Relaxed surfaces of ZrAlGa2 (P4/mmm)

Miller indices refer to the conventional cell with roughly a = 4.1 Å, c = 4.1 Å. A slab's termination, or an adsorbate's site, needn't be the most stable one. Unless it was free, the lattice is the bulk crystal's, which may come from another functional.

A (111) slab (7 Al, 14 Ga and 7 Zr atoms), relaxed in r2SCAN:
28
Lattice="5.7478 0 0 2.7911 5.0246 0 0 0 29.1413" pbc="T T F"
Al 4.212 2.479 7.319
Ga 7.075 2.48 7.282
Ga 5.604 4.98 7.282
Zr 8.479 4.989 7.651
Ga 5.62 1.651 9.826
Ga 4.173 4.111 9.826
Al 6.965 4.098 9.82
Zr 2.742 1.613 9.938
Al 1.297 0.763 12.23
Ga 4.167 0.759 12.214
Ga 2.687 3.274 12.214
Zr 5.559 3.271 12.235
Al 4.104 2.415 14.571
Ga 6.978 2.415 14.571
Ga 5.499 4.927 14.571
Zr 8.373 4.927 14.571
Zr 2.649 1.559 16.906
Ga 5.521 1.556 16.927
Ga 4.041 4.071 16.927
Al 6.911 4.067 16.912
Zr 5.466 3.216 19.203
Al 1.243 0.731 19.322
Ga 4.035 0.719 19.315
Ga 2.588 3.179 19.315
Zr 8.268 4.865 21.49
Al 3.996 2.351 21.823
Ga 6.881 2.349 21.86
Ga 5.395 4.874 21.86

A (221) slab (16 Al, 32 Ga and 16 Zr atoms), relaxed in r2SCAN:
64
Lattice="5.83 0 0 0 17.049 0 0 0 25.957" pbc="T T F"
Ga 1.344 1.14 7.603
Ga 4.486 1.14 7.603
Al 0 15.838 8.046
Al 2.915 7.356 8.059
Zr 0 7.367 8.327
Zr 2.915 15.99 8.403
Ga 1.462 5.05 8.729
Ga 4.368 5.05 8.729
Ga 1.458 13.58 8.681
Ga 4.372 13.58 8.681
Al 0 2.791 9.276
Al 2.915 11.345 9.346
Zr 2.915 2.718 9.622
Zr 0 11.361 9.687
Ga 1.517 8.962 9.992
Ga 4.313 8.962 9.992
Ga 1.409 0.357 10.279
Ga 4.421 0.357 10.279
Al 0 6.483 10.922
Zr 2.915 6.537 10.975
Al 2.915 14.97 10.974
Zr 0 15.043 11.051
Ga 1.455 4.142 11.568
Ga 4.375 4.142 11.568
Ga 1.471 12.675 11.62
Ga 4.359 12.675 11.62
Al 0 10.27 12.237
Zr 2.915 10.28 12.248
Zr 0 1.779 12.319
Al 2.915 1.78 12.314
Ga 1.45 7.921 12.918
Ga 4.38 7.921 12.918
Ga 1.45 16.433 13.039
Ga 4.38 16.433 13.039
Zr 0 5.525 13.638
Al 2.915 5.525 13.643
Al 0 14.084 13.72
Zr 2.915 14.073 13.709
Ga 1.471 11.679 14.337
Ga 4.359 11.679 14.337
Ga 1.455 3.163 14.389
Ga 4.375 3.163 14.389
Zr 0 9.31 14.906
Al 0 0.822 15.035
Zr 2.915 0.767 14.982
Al 2.915 9.384 14.983
Ga 1.409 6.948 15.678
Ga 4.421 6.948 15.678
Ga 1.517 15.391 15.965
Ga 4.313 15.391 15.965
Zr 2.915 4.586 16.335
Zr 0 12.992 16.27
Al 2.915 13.009 16.611
Al 0 4.514 16.681
Ga 1.462 2.254 17.228
Ga 4.368 2.254 17.228
Ga 1.458 10.773 17.276
Ga 4.372 10.773 17.276
Zr 2.915 8.364 17.554
Zr 0 16.987 17.63
Al 0 8.515 17.911
Al 2.915 16.998 17.898
Ga 1.344 6.165 18.354
Ga 4.486 6.165 18.354

A (212) slab (16 Al, 32 Ga and 16 Zr atoms), relaxed in r2SCAN:
64
Lattice="5.7478 0 0 -0.1656 17.4618 0 0 0 25.851" pbc="T T F"
Ga 2.744 17.272 7.403
Zr -0.116 17.343 7.711
Al 1.34 14.964 8.106
Ga 4.233 14.967 8.063
Ga 1.493 6.19 8.167
Al 4.253 6.21 8.22
Ga 2.901 3.86 8.502
Ga -0.055 12.614 8.657
Zr 0.027 3.874 8.998
Zr 2.825 12.685 9.038
Ga 1.42 10.229 9.293
Al 4.33 10.25 9.33
Al 1.6 1.504 9.399
Ga 4.353 1.481 9.43
Ga 2.875 7.916 9.833
Zr 0.012 7.845 10.2
Ga -0.067 16.491 10.281
Zr 2.808 16.536 10.344
Al 1.548 5.39 10.837
Ga 4.341 5.373 10.849
Ga 1.39 14.118 10.926
Al 4.328 14.127 10.911
Ga 0.108 2.939 11.561
Zr 2.982 2.923 11.585
Zr 0.017 11.729 11.646
Ga 2.888 11.673 11.57
Al 1.5 9.285 12.143
Ga 4.36 9.285 12.158
Ga 1.549 0.526 12.273
Al 4.447 0.523 12.28
Ga 0.094 6.849 12.85
Zr 2.97 6.864 12.864
Zr -0.013 15.548 12.987
Ga 2.863 15.563 13.001
Ga 1.573 4.424 13.578
Al 4.423 4.427 13.571
Al 1.457 13.127 13.708
Ga 4.345 13.127 13.693
Zr 2.94 10.683 14.205
Zr 0.141 2.028 14.266
Ga 3.015 2.011 14.289
Ga 0.068 10.739 14.281
Ga 1.566 8.294 14.925
Al 4.376 8.285 14.94
Al 1.409 17.022 15.014
Ga 4.363 17.039 15.002
Zr 0.148 5.876 15.507
Ga 3.024 5.921 15.57
Zr 2.944 14.567 15.651
Ga 0.082 14.496 16.018
Ga 4.517 3.47 16.421
Al 1.523 3.446 16.452
Al 4.375 12.162 16.521
Ga 1.536 12.183 16.558
Zr 0.131 9.727 16.812
Zr 3.095 1.077 16.853
Ga 3.011 9.798 17.194
Ga 0.222 1.09 17.349
Al 4.452 16.202 17.631
Al 1.617 7.448 17.745
Ga 1.463 16.222 17.684
Ga 4.471 7.445 17.788
Zr 3.072 5.07 18.14
Ga 0.213 5.14 18.448
